Relaxed structures: amorphous SiO2/HfO2 with an oxide layer of 50% Ce and 50% La

Each slab has the added oxide between SiO2 below and HfO2 above. Learned potentials melted, quenched and relaxed it. DFT then relaxed only its middle, for up to 12 steps.

A slab (Ce4Hf24La4O110Si24), relaxed in r2SCAN:
166
Lattice="10.5 0 0 0 10.5 0 0 0 30" pbc="T T F"
O 3.506 0.895 5.397
O 6.03 0.002 5.524
O 0.724 1.404 5.547
O 8.492 1.073 5.625
O 3.828 8.836 5.836
Si 4.524 10.298 6.06
Si 2.151 1.126 6.28
Si 9.848 1.529 6.404
O 1.508 7.546 6.397
Si 7.138 0.727 6.47
O 4.62 3.964 6.509
O 7.426 4.479 6.453
O 1.972 4.996 6.606
O 9.909 5.659 6.687
O 9.697 3.078 6.811
Si 2.565 8.672 6.88
O 6.497 2.115 7.04
O 1.912 10.171 7.002
Si 6.124 3.7 7.112
Si 0.924 6.165 7.071
O 2.488 2.455 7.176
Si 3.104 3.962 7.176
Si 8.919 4.444 7.159
O 4.598 0.019 7.698
O 9.974 0.565 7.717
O 7.571 10.186 7.653
O 3.237 8.404 8.354
Si 8.942 10.105 8.535
O 3.309 4.565 8.641
O 0.801 6.593 8.64
O 6.092 4.233 8.655
O 8.658 4.427 8.777
O 9.435 8.549 8.77
Si 4.135 9.627 8.983
O 7.116 6.721 9.385
Si 7.257 5.059 9.458
O 5.384 8.789 9.6
Si 0.012 7.624 9.668
O 8.717 0.405 9.92
O 3.575 0.141 10.106
O 4.43 2.615 10.128
Si 3.528 3.966 10.135
Si 6.464 7.882 10.38
O 0.936 8.673 10.447
O 6.139 0.773 10.681
O 9.762 6.641 10.784
Si 4.603 1.227 10.911
O 2.158 3.475 10.867
Si 7.578 0.139 11.021
O 6.873 4.721 10.999
O 4.234 5.143 10.951
O 7.45 9.009 11.1
O 5.846 7.074 11.627
Si 5.606 5.47 11.747
O 0.065 2.42 11.944
La 1.795 10.127 11.898
Si 1.262 3.548 12.212
O 8.117 0.955 12.329
Si 9.983 6.055 12.297
O 4.122 1.088 12.413
O 0.812 5.098 12.361
O 8.843 5.011 12.834
Si 9.543 1.571 12.924
O 3.13 8.741 12.855
O 5.403 5.052 13.255
O 10.34 0.229 13.358
O 10.045 7.279 13.357
O 2.006 3.077 13.566
O 9.099 2.612 14.075
Si 8.782 4.217 14.261
Si 3.026 8.51 14.441
La 5.362 0.777 14.503
Ce 9.557 8.945 14.689
O 1.38 8.743 14.847
O 4.333 2.812 14.903
O 7.334 4.348 14.949
O 3.427 7.004 14.864
Si 2.724 3.058 15.064
O 7.56 9.719 15.115
O 3.746 9.789 15.188
Ce 4.96 5.258 15.294
O 9.765 4.895 15.38
O 2.697 4.553 15.719
O 2.049 1.975 16.021
La 1.278 6.373 16.081
O 6.39 6.717 16.087
O 9.807 10.37 16.361
O 6.372 1.252 16.61
Ce 7.95 5.557 16.77
O 9.539 7.511 16.804
La 1.779 10.345 16.773
Hf 7.891 0.013 16.956
O 6.021 4.333 17.136
O 2.454 8.052 17.155
Ce 5.94 2.645 18.395
O 8.213 1.333 18.539
O 7.613 9.274 18.546
O 3.969 1.286 18.563
O 8.223 4.036 18.645
O 0.817 1.335 18.736
O 0.874 6.575 18.66
O 0.817 3.866 18.817
O 4.049 3.875 18.804
O 4.416 6.621 18.784
O 7.764 6.714 18.784
O 0.802 9.162 18.838
Hf 9.711 7.779 18.911
O 4.396 9.132 18.895
Hf 2.69 7.821 19.081
Hf 2.503 2.595 19.181
Hf 9.683 2.618 19.22
Hf 6.019 7.827 19.216
O 6.089 1.102 20.185
Hf 7.836 0.033 20.308
Hf 4.298 0.078 20.269
Hf 4.356 5.203 20.299
Hf 7.819 5.234 20.328
Hf 0.86 5.266 20.311
O 9.608 6.377 20.435
Hf 0.806 10.487 20.36
O 2.592 6.335 20.537
O 2.535 1.169 20.644
O 6.127 3.903 20.615
O 6.094 6.416 20.648
O 9.463 9.106 20.631
O 9.57 1.175 20.666
O 2.553 9.14 20.749
O 2.527 3.835 20.816
O 9.574 3.862 20.817
O 6.18 9.119 20.788
O 0.829 5.011 22.43
O 4.314 5.012 22.431
O 7.818 5.011 22.426
O 0.827 10.262 22.434
O 4.322 10.26 22.438
O 7.826 10.261 22.44
O 0.828 2.485 22.633
O 4.325 2.484 22.631
O 7.83 2.486 22.628
O 0.822 7.736 22.626
O 4.321 7.736 22.632
O 7.823 7.735 22.623
Hf 2.576 3.602 22.919
Hf 6.075 3.601 22.912
Hf 9.579 3.6 22.915
Hf 2.572 8.853 22.919
Hf 6.073 8.853 22.922
Hf 9.574 8.853 22.918
Hf 0.828 1.014 24.022
Hf 4.327 1.015 24.022
Hf 7.828 1.018 24.022
Hf 0.822 6.267 24.016
Hf 4.319 6.263 24.016
Hf 7.821 6.265 24.011
O 2.578 2.164 24.449
O 6.079 2.165 24.442
O 9.577 2.165 24.449
O 2.572 4.973 24.392
O 6.069 4.972 24.381
O 9.572 4.974 24.382
O 2.568 7.415 24.445
O 6.074 7.412 24.444
O 9.569 7.415 24.443
O 2.574 10.222 24.394
O 6.076 10.223 24.395
O 9.581 10.222 24.392

A slab (Ce4Hf24La4O110Si24), relaxed in r2SCAN:
166
Lattice="10.5 0 0 0 10.5 0 0 0 29" pbc="T T F"
O 4.682 3.587 5.046
O 3.889 1.062 5.13
O 5.248 6.187 5.124
O 7.399 4.626 5.158
O 4.439 8.883 5.22
O 2.062 2.992 5.483
Si 5.783 4.693 5.542
O 0.279 1.008 5.563
O 9.86 3.636 5.734
Si 3.622 2.554 5.769
O 8.658 9.953 5.819
O 9.553 6.292 5.892
Si 5.192 7.603 5.918
Si 4.602 10.347 5.928
O 6.201 0.14 6.095
Si 0.587 2.57 6.055
Si 8.778 4.847 6.059
O 6.732 8.081 6.195
O 0.325 8.695 6.33
Si 10.162 10.208 6.36
Si 7.301 9.563 6.598
Si 10.303 7.266 6.984
O 5.727 4.439 7.134
O 4.367 7.405 7.289
O 3.867 2.398 7.389
O 4.069 10.345 7.473
O 8.222 4.952 7.605
O 1.017 6.368 7.6
O 0.714 2.523 7.671
O 10.142 0.188 7.914
O 9.318 7.638 8.228
O 7.586 9.566 8.201
Si 6.739 4.906 8.292
Si 4.22 1.172 8.415
Si 10.347 1.604 8.682
O 5.852 1.389 8.813
O 8.718 2.037 8.818
Si 4.479 6.776 8.762
O 3.269 5.675 8.888
O 6.002 6.206 8.922
Si 1.717 6.168 9.046
Si 8.532 8.646 9.235
Si 7.185 2.162 9.406
O 6.825 3.756 9.427
O 1.722 7.652 9.646
O 3.346 1.246 9.727
O 0.614 1.74 10.04
O 0.896 5.157 10.036
O 4.199 7.875 9.958
O 9.38 9.673 10.18
O 7.92 7.636 10.369
Si 2.698 8.564 10.632
O 1.52 9.793 10.635
O 7.323 1.756 10.982
Si 3.533 0.869 11.299
O 9.04 5.304 11.304
Si 0.046 9.714 11.3
O 3.765 9.762 11.323
Si 0.145 4.959 11.462
Si 0.765 1.881 11.624
Si 7.977 6.585 11.632
O 6.463 6.026 11.817
O 4.901 1.505 11.884
O 6.547 9.805 11.874
O 0.28 3.395 11.967
Si 6.42 0.881 12.056
O 2.31 1.629 12.076
O 2.603 7.705 12.061
O 10.375 0.621 12.196
O 0.045 8.386 12.203
Ce 5.296 8.106 12.373
O 0.777 5.886 12.629
Si 1.206 7.455 12.906
Ce 7.486 3.757 12.99
O 8.326 7.059 13.118
O 6.96 1.465 13.446
O 4.625 7.394 14.028
O 8.942 3.407 14.202
O 5.883 3.813 14.198
O 4.407 10.307 14.19
O 1.358 7.818 14.433
Ce 4.735 1.731 15.043
O 8.919 9.178 15.09
La 8.584 0.908 15.235
O 3.249 3.684 15.342
Ce 8.918 7.233 15.344
La 4.821 5.487 15.465
La 2.992 9.108 15.623
La 1.068 3.678 15.955
O 6.544 1.25 16.222
O 10.458 1.628 16.245
O 6.936 6.303 16.155
O 3.232 0.936 16.285
O 10.31 5.899 16.256
O 3.841 7.276 16.7
O 8.682 7.587 17.834
O 8.573 10.375 17.942
O 1.591 2.448 18.037
O 4.972 2.469 17.973
O 1.618 5.045 18.017
O 5.035 5.332 18.045
O 8.489 2.336 18.056
O 1.472 7.614 18.063
O 1.544 10.354 18.076
O 4.983 10.353 18.089
O 8.602 5.051 18.188
Hf 7.001 6.269 18.176
Hf 6.725 1.238 18.273
Hf 10.31 1.215 18.273
Hf 10.324 6.366 18.342
Hf 3.283 1.213 18.352
Hf 3.148 6.441 18.364
O 6.615 7.945 19.27
Hf 8.543 9.056 19.441
Hf 8.513 3.676 19.629
Hf 1.569 3.755 19.646
Hf 5.025 3.837 19.563
O 3.439 7.949 19.628
Hf 1.478 9.043 19.576
Hf 5.054 9.183 19.665
O 6.71 2.648 19.806
O 10.311 2.631 19.791
O 10.218 7.904 19.797
O 3.316 2.666 19.867
O 6.781 5.175 20.014
O 10.391 5.172 20.041
O 6.828 10.419 20.01
O 10.266 10.404 19.988
O 3.288 5.19 20.053
O 3.267 10.452 20.058
O 1.543 4.032 21.711
O 5.041 4.032 21.71
O 8.537 4.034 21.713
O 1.552 9.282 21.707
O 5.053 9.282 21.712
O 8.548 9.284 21.708
O 1.545 1.311 21.901
O 5.046 1.31 21.908
O 8.545 1.314 21.904
O 1.546 6.561 21.905
O 5.048 6.561 21.907
O 8.547 6.561 21.906
Hf 3.295 0.197 22.191
Hf 6.796 0.197 22.194
Hf 10.295 0.199 22.187
Hf 3.296 5.448 22.192
Hf 6.795 5.446 22.195
Hf 10.295 5.448 22.194
Hf 1.542 2.783 23.294
Hf 5.042 2.785 23.296
Hf 8.542 2.784 23.298
Hf 1.549 8.035 23.293
Hf 5.05 8.034 23.297
Hf 8.549 8.035 23.294
O 3.29 1.639 23.717
O 6.794 1.637 23.722
O 10.295 1.636 23.718
O 3.291 4.082 23.668
O 6.786 4.079 23.671
O 10.288 4.079 23.667
O 3.298 6.891 23.717
O 6.8 6.887 23.722
O 10.299 6.888 23.721
O 3.3 9.333 23.668
O 6.801 9.331 23.67
O 10.298 9.33 23.66

A slab (Ce4Hf24La4O110Si24), relaxed in r2SCAN:
166
Lattice="10.5 0 0 0 10.5 0 0 0 29" pbc="T T F"
O 6.951 3.549 5.087
O 6.337 0.711 5.157
O 8.089 6.135 5.412
O 4.456 2.57 5.457
O 9.718 8.455 5.469
Si 6.037 2.273 5.598
O 7.079 8.586 5.639
O 1.895 8.942 5.621
O 0.237 0.528 5.764
Si 8.378 7.651 6.004
O 2.039 2.406 6.094
Si 7.242 4.876 6.059
O 3.613 6.975 6.148
Si 0.393 9.435 6.063
O 4.548 9.423 6.128
Si 6.135 9.835 6.078
O 5.799 5.492 6.453
Si 3.227 8.515 6.476
O 9.952 2.892 6.585
Si 0.662 1.818 6.67
Si 3.451 2.865 6.713
O 3.433 4.455 6.995
Si 4.321 5.8 7.019
O 6.229 2.314 7.196
O 8.01 4.345 7.404
O 8.595 7.397 7.592
O 6.647 10.227 7.575
O 0.296 9.447 7.676
Si 8.977 3.139 7.867
O 2.76 8.645 8.05
O 3.767 2.085 8.13
Si 6.831 1.205 8.196
O 0.946 1.65 8.281
O 8.358 1.677 8.299
O 4.397 6.359 8.515
Si 1.286 8.733 8.737
O 0.512 7.299 8.914
Si 9.335 7.285 9.045
O 9.795 3.616 9.239
Si 4.465 1.696 9.533
O 6.081 1.802 9.514
O 4.373 0.078 9.699
Si 0.631 0.914 9.721
O 9.094 8.7 9.712
O 1.387 9.918 9.899
O 8.681 6.163 10.033
Si 4.715 6.613 10.048
O 9.601 0.637 10.191
O 4.969 8.202 10.236
O 7.054 10.078 10.317
O 6.069 5.848 10.397
Si 5.477 9.709 10.537
Si 8.659 9.907 10.636
O 1.082 2.161 10.664
O 3.908 2.58 10.734
Si 0.116 3.508 10.666
O 1.022 4.857 10.914
O 3.42 6.241 10.978
Si 7.481 6.086 11.192
O 9.644 3.254 11.938
Si 2.22 5.451 11.868
O 7.409 7.567 11.872
O 5.089 9.922 12.055
O 8.991 9.586 12.178
Si 3.722 2.784 12.347
O 7.468 5.001 12.356
La 3.228 8.666 12.55
O 2.874 4.146 12.566
O 3.071 1.449 12.991
O 1.833 6.588 12.951
Si 8.209 8.417 13.029
O 5.157 2.955 13.075
O 7.713 2.023 13.447
Si 9.166 2.743 13.393
O 1.398 9.612 13.549
La 5.708 0.615 13.902
O 9.09 7.455 13.971
O 7.205 9.21 14.002
O 10.162 1.71 14.169
Ce 6.615 4.22 14.232
O 9.014 3.987 14.478
O 4.153 9.112 14.565
Ce 1.664 0.878 14.677
La 0.723 7.822 14.986
O 6.114 6.143 15.172
O 3.99 1.108 15.646
O 4.221 4.303 15.648
O 1.777 2.94 15.66
O 6.784 2.77 15.906
O 9.41 9.487 15.896
Ce 8.438 0.735 15.97
La 7.488 7.918 16.031
O 6.303 10.209 16.169
O 2.743 7.051 16.336
Ce 10.384 3.802 16.353
O 0.273 5.959 16.366
O 2.119 9.879 16.434
Hf 4.289 9.66 16.544
Hf 4.519 6.047 16.553
Hf 3.59 2.71 16.655
O 10.39 1.338 16.954
O 5.311 7.922 17.262
O 8.662 4.274 17.706
O 5.807 4.997 17.809
Hf 6.865 3.256 17.899
O 7.836 1.449 18.021
O 2.405 1.602 18.01
Hf 1.547 6.387 17.957
O 0.547 8.308 17.992
O 4.901 2.38 18.129
Hf 1.018 10.489 18.07
O 3.38 5.623 18.345
O 0.773 4.479 18.35
O 7.84 8.422 18.37
O 4.479 10.01 18.625
Hf 5.993 8.554 19.177
O 9.809 10.221 19.345
Hf 9.659 4.778 19.546
Hf 9.68 8.115 19.508
Hf 3.596 1.323 19.611
Hf 4.766 4.744 19.606
Hf 8.494 1.11 19.832
O 8.682 6.443 19.759
O 6.444 3.375 19.939
O 0.803 6.649 19.889
O 1.947 10.458 19.887
O 9.139 2.958 19.986
O 5.801 6.699 19.951
O 3.424 3.251 20.101
O 6.872 10.258 20.062
O 5.093 1.438 21.594
O 10.344 1.438 21.587
O 5.094 4.938 21.594
O 10.344 4.939 21.588
O 5.095 8.437 21.593
O 10.345 8.437 21.589
O 2.372 1.433 21.789
O 7.62 1.433 21.789
O 2.372 4.933 21.787
O 7.62 4.934 21.788
O 2.373 8.433 21.785
O 7.622 8.432 21.79
Hf 1.259 3.183 22.072
Hf 6.508 3.183 22.078
Hf 1.259 6.683 22.072
Hf 6.508 6.683 22.078
Hf 1.26 10.183 22.073
Hf 6.509 10.182 22.078
Hf 3.844 1.432 23.178
Hf 9.097 1.432 23.173
Hf 3.844 4.932 23.178
Hf 9.096 4.933 23.174
Hf 3.844 8.431 23.177
Hf 9.097 8.431 23.175
O 10.391 3.184 23.544
O 10.392 6.686 23.546
O 10.391 10.187 23.546
O 2.699 3.184 23.6
O 5.14 3.185 23.552
O 7.951 3.183 23.6
O 2.699 6.683 23.599
O 5.14 6.686 23.552
O 7.951 6.682 23.602
O 2.7 10.183 23.6
O 5.14 10.185 23.55
O 7.951 10.182 23.601

A slab (Ce4Hf24La4O110Si24), relaxed in r2SCAN:
166
Lattice="10.5 0 0 0 10.5 0 0 0 30" pbc="T T F"
O 7.549 8.555 5.359
O 9.002 6.321 5.54
O 10.416 8.448 5.495
O 5.518 10.246 5.703
O 6.22 2.295 5.89
Si 8.935 7.883 5.9
O 3.552 1.296 6
O 8.865 1.651 6.083
O 2.268 9.375 6.112
O 0.997 1.225 6.229
O 2.024 6.709 6.152
O 8.237 4.099 6.35
O 0.493 4.634 6.298
Si 5.123 1.172 6.38
Si 1.264 8.144 6.399
Si 6.49 9.203 6.438
Si 2.34 0.419 6.634
Si 7.66 2.62 6.602
Si 9.44 5.14 6.568
Si 1.809 5.321 7.019
Si 10.136 1.412 7.053
O 3.163 4.462 7.321
O 5.609 8.139 7.293
O 8.773 8.165 7.508
O 7.305 10.165 7.486
O 9.89 0.076 7.932
O 0.75 8.021 7.948
O 5.156 1.197 8.018
O 9.471 5.821 8.046
O 10.246 2.674 8.082
O 2.434 0.303 8.244
O 7.465 2.416 8.206
Si 8.641 9.618 8.21
O 1.423 5.681 8.572
O 5.323 3.706 8.718
Si 4.047 4.688 8.713
O 4.529 6.225 8.724
Si 0.167 6.698 8.744
Si 5.025 7.752 8.769
Si 6.013 2.256 8.915
O 3.753 8.69 9.185
Si 2.925 9.992 9.555
Si 10.311 2.658 9.73
O 8.308 9.527 9.789
O 6.201 7.886 9.867
O 3.238 4.313 10.082
O 0.99 1.728 10.18
O 10.191 7.218 10.181
O 10.492 4.197 10.317
O 6.113 1.784 10.429
O 1.736 9.621 10.535
O 3.922 0.357 10.616
O 8.983 2.172 10.619
Si 7.194 8.81 10.718
Si 5.335 0.714 11.35
Si 2.924 3.908 11.607
O 6.309 9.905 11.555
Si 9.672 7.372 11.708
Hf 1.652 0.632 11.819
O 8.066 7.92 11.77
Si 0.1 4.572 11.89
O 2.615 2.409 12.011
Si 9.245 1.989 12.219
O 1.695 4.837 12.249
O 9.712 5.853 12.299
O 10.254 0.734 12.498
O 4.269 4.21 12.536
O 10.388 8.36 12.7
O 5.095 1.453 12.767
O 9.991 3.353 12.778
O 8.044 1.628 13.209
Si 4.862 2.932 13.429
O 2.295 10.418 13.53
La 8.958 9.701 13.854
O 6.176 3.53 14.132
O 3.725 2.754 14.595
Ce 3.037 4.83 15.128
Ce 7.828 2.709 15.267
La 3.004 0.571 15.423
O 7.368 0.361 15.595
O 9.866 8.842 15.763
O 9.605 2.04 15.91
O 1.164 4.508 15.952
O 3.606 6.453 16.074
O 4.389 9.3 16.336
O 8.504 4.689 16.627
La 10.073 6.545 16.794
O 4.88 1.41 16.858
Hf 6.106 10.197 17.007
O 3.384 3.614 17.177
O 6.106 3.73 17.152
La 9.464 0.105 17.253
O 1.628 1.178 17.26
O 7.451 8.714 17.392
Si 4.796 2.863 17.555
Hf 1.261 3.244 17.66
Ce 3.438 7.925 17.804
O 1.454 7.284 18.027
O 7.248 0.92 18.266
Hf 7.477 4.796 18.297
O 0.484 4.887 18.559
O 8.507 6.487 18.642
O 10.388 2.143 18.806
O 5.442 9.254 18.919
O 5.899 6.083 19
Hf 7.032 7.886 19.146
O 2.985 9.718 19.063
O 0.192 9.876 19.058
O 5.006 2.606 19.181
Hf 1.719 0.743 19.376
O 2.285 2.734 19.402
O 8.073 3.491 19.745
Hf 6.931 1.749 19.957
O 3.339 7.315 20.017
Ce 1.237 6.129 20.17
O 8.148 8.833 20.351
Hf 9.849 2.684 20.643
Hf 4.377 9.669 20.64
O 3.091 4.815 20.691
O 8.555 1.039 20.795
Hf 3.792 2.894 20.815
Hf 4.747 6.028 20.758
Hf 9.795 9.654 20.808
O 3.212 0.883 20.887
O 5.729 0.687 21.145
O 0.544 0.95 21.172
O 5.548 4.185 21.22
O 0.4 4.299 21.231
O 5.653 7.873 21.17
O 0.474 7.965 21.181
O 4.457 2.613 22.861
O 9.709 2.616 22.852
O 4.458 6.11 22.861
O 9.71 6.109 22.851
O 4.462 9.61 22.859
O 9.713 9.608 22.851
O 1.737 2.605 23.053
O 6.984 2.609 23.056
O 1.737 6.105 23.055
O 6.986 6.108 23.057
O 1.739 9.605 23.05
O 6.987 9.608 23.052
Hf 0.627 0.854 23.335
Hf 5.874 0.857 23.345
Hf 0.623 4.355 23.338
Hf 5.872 4.359 23.346
Hf 0.626 7.854 23.336
Hf 5.875 7.858 23.345
Hf 3.207 2.604 24.445
Hf 8.462 2.608 24.439
Hf 3.209 6.104 24.445
Hf 8.463 6.106 24.44
Hf 3.209 9.604 24.443
Hf 8.463 9.606 24.437
O 4.505 0.858 24.817
O 9.757 0.86 24.805
O 4.502 4.359 24.82
O 9.755 4.36 24.812
O 4.504 7.857 24.816
O 9.757 7.856 24.807
O 2.062 0.853 24.867
O 7.317 0.857 24.866
O 2.061 4.353 24.868
O 7.315 4.358 24.87
O 2.062 7.856 24.867
O 7.316 7.859 24.867

A slab (Ce4Hf24La4O110Si24), relaxed in r2SCAN:
166
Lattice="10.5 0 0 0 10.5 0 0 0 30" pbc="T T F"
O 5.884 4.93 5.433
O 6.747 2.186 5.519
O 7.482 9.965 5.586
O 4.007 6.961 5.718
O 6.456 7.503 5.731
O 4.28 2.982 5.882
O 2.08 8.963 5.926
O 2.395 1.121 6.002
Si 5.82 3.424 6.089
O 1.711 3.65 6.085
O 1.597 6.34 6.055
Si 5.43 6.338 6.161
Si 7.099 0.85 6.386
Si 2.645 7.499 6.407
O 8.898 7.745 6.444
Si 7.484 8.54 6.397
Si 2.865 2.581 6.522
O 9.919 5.189 6.505
Si 1.023 4.974 6.697
Si 1.762 10.338 6.756
O 0.201 0.15 7.086
O 5.765 0.5 7.286
Si 9.241 6.435 7.334
O 8.332 1.097 7.406
O 6.34 3.605 7.63
O 5.428 6.012 7.776
O 7.07 8.876 7.945
O 7.943 5.783 8.026
O 2.886 7.628 8.012
O 3.097 2.569 8.122
Si 9.657 0.679 8.216
O 2.472 10.2 8.2
O 1.308 4.886 8.299
Si 6.574 5.019 8.413
O 10.321 6.966 8.456
Si 6.027 9.979 8.536
Si 3.154 8.936 8.934
O 10.076 2.051 9.01
Si 2.366 3.809 9.056
O 4.735 9.194 9.064
O 9.352 9.999 9.235
O 3.526 4.641 9.774
O 6.582 0.192 9.897
O 6.558 4.629 9.95
Si 10.191 6.883 10.135
O 1.734 2.857 10.252
O 2.632 8.61 10.389
Si 0.302 2.123 10.485
O 8.765 6.247 10.612
O 0.809 5.96 10.799
Si 9.84 9.873 10.766
O 10.295 8.352 10.917
O 0.432 0.571 11.028
La 4.949 3.253 11.115
La 2.872 6.564 11.3
Si 7.165 0.563 11.375
O 7.213 2.163 11.425
O 9.974 3.029 11.511
Ce 8.3 4.389 11.499
O 8.529 10.208 11.695
O 6.472 4.534 12.476
O 6.199 0.033 12.621
O 3.852 4.663 12.579
O 4.268 1.884 13.11
O 4.123 7.538 13.134
Si 5.211 0.755 13.732
Ce 5.427 5.632 14.006
La 2.699 3.491 14.21
O 7.751 6.269 14.277
O 1.989 5.714 14.371
O 4.325 10.036 14.367
Si 4.274 8.408 14.487
O 8.82 1.212 14.768
La 7.727 8.997 14.818
O 6.21 1.329 14.914
O 7.417 3.716 14.92
O 9.839 4.617 14.882
O 5.669 7.849 15.077
O 4.49 4.338 15.203
Si 8.321 5.088 15.193
Si 7.591 2.121 15.338
O 3.043 7.978 15.499
Si 2.147 6.636 15.657
O 9.939 9.321 15.771
O 0.985 2.706 16.069
O 0.612 7.072 16.146
Ce 10.223 0.914 16.601
Ce 0.243 4.58 16.813
O 8.374 5.543 16.765
O 7.492 9.475 16.839
O 8.052 2.175 16.895
O 2.464 5.64 16.916
Si 0.14 8.416 16.944
O 1.292 9.471 17.409
O 9.591 8.033 18.146
O 1.004 1.267 18.507
O 9.148 0.519 18.565
O 9.308 3.922 18.57
O 4.006 7.495 18.613
O 3.63 0.497 18.715
O 3.882 3.945 18.725
O 6.69 3.983 18.709
O 1.38 4.081 18.72
O 6.599 0.588 18.822
Hf 7.866 5.625 18.805
O 6.912 7.427 18.753
Hf 7.83 9.338 18.776
O 1.498 7.379 18.863
Hf 2.769 9.101 18.926
Hf 7.87 2.248 18.987
Hf 2.811 5.755 19.028
Hf 2.715 2.304 19.108
O 9.439 5.917 20.078
Hf 10.498 0.58 20.185
Hf 5.309 3.988 20.246
Hf 5.405 7.498 20.194
Hf 0.043 7.632 20.204
Hf 5.204 0.467 20.252
Hf 0.047 4.04 20.262
O 9.383 9.285 20.363
O 9.364 2.271 20.457
O 4.233 5.775 20.477
O 4.169 9.194 20.456
O 1.453 9.41 20.517
O 4.146 2.23 20.551
O 6.738 5.697 20.641
O 6.662 9.252 20.617
O 1.444 2.334 20.714
O 6.669 2.321 20.691
O 1.457 5.668 20.707
O 0.3 0.536 22.332
O 5.551 0.533 22.334
O 0.296 4.023 22.342
O 5.547 4.023 22.336
O 0.298 7.522 22.331
O 5.549 7.524 22.329
O 2.824 0.526 22.523
O 8.075 0.53 22.53
O 2.821 4.022 22.536
O 8.072 4.027 22.539
O 2.82 7.52 22.52
O 8.072 7.528 22.527
Hf 1.705 2.273 22.822
Hf 6.956 2.277 22.824
Hf 1.704 5.771 22.821
Hf 6.957 5.776 22.818
Hf 1.709 9.274 22.809
Hf 6.959 9.278 22.817
Hf 4.29 0.523 23.913
Hf 9.544 0.527 23.916
Hf 4.292 4.021 23.919
Hf 9.54 4.026 23.925
Hf 4.289 7.521 23.908
Hf 9.541 7.526 23.914
O 0.332 2.273 24.295
O 3.141 2.269 24.348
O 5.58 2.275 24.293
O 0.331 5.778 24.293
O 3.142 5.776 24.345
O 5.58 5.775 24.285
O 8.391 5.781 24.347
O 0.332 9.278 24.276
O 3.142 9.271 24.334
O 5.58 9.274 24.281
O 8.393 9.277 24.345
O 8.393 2.276 24.352
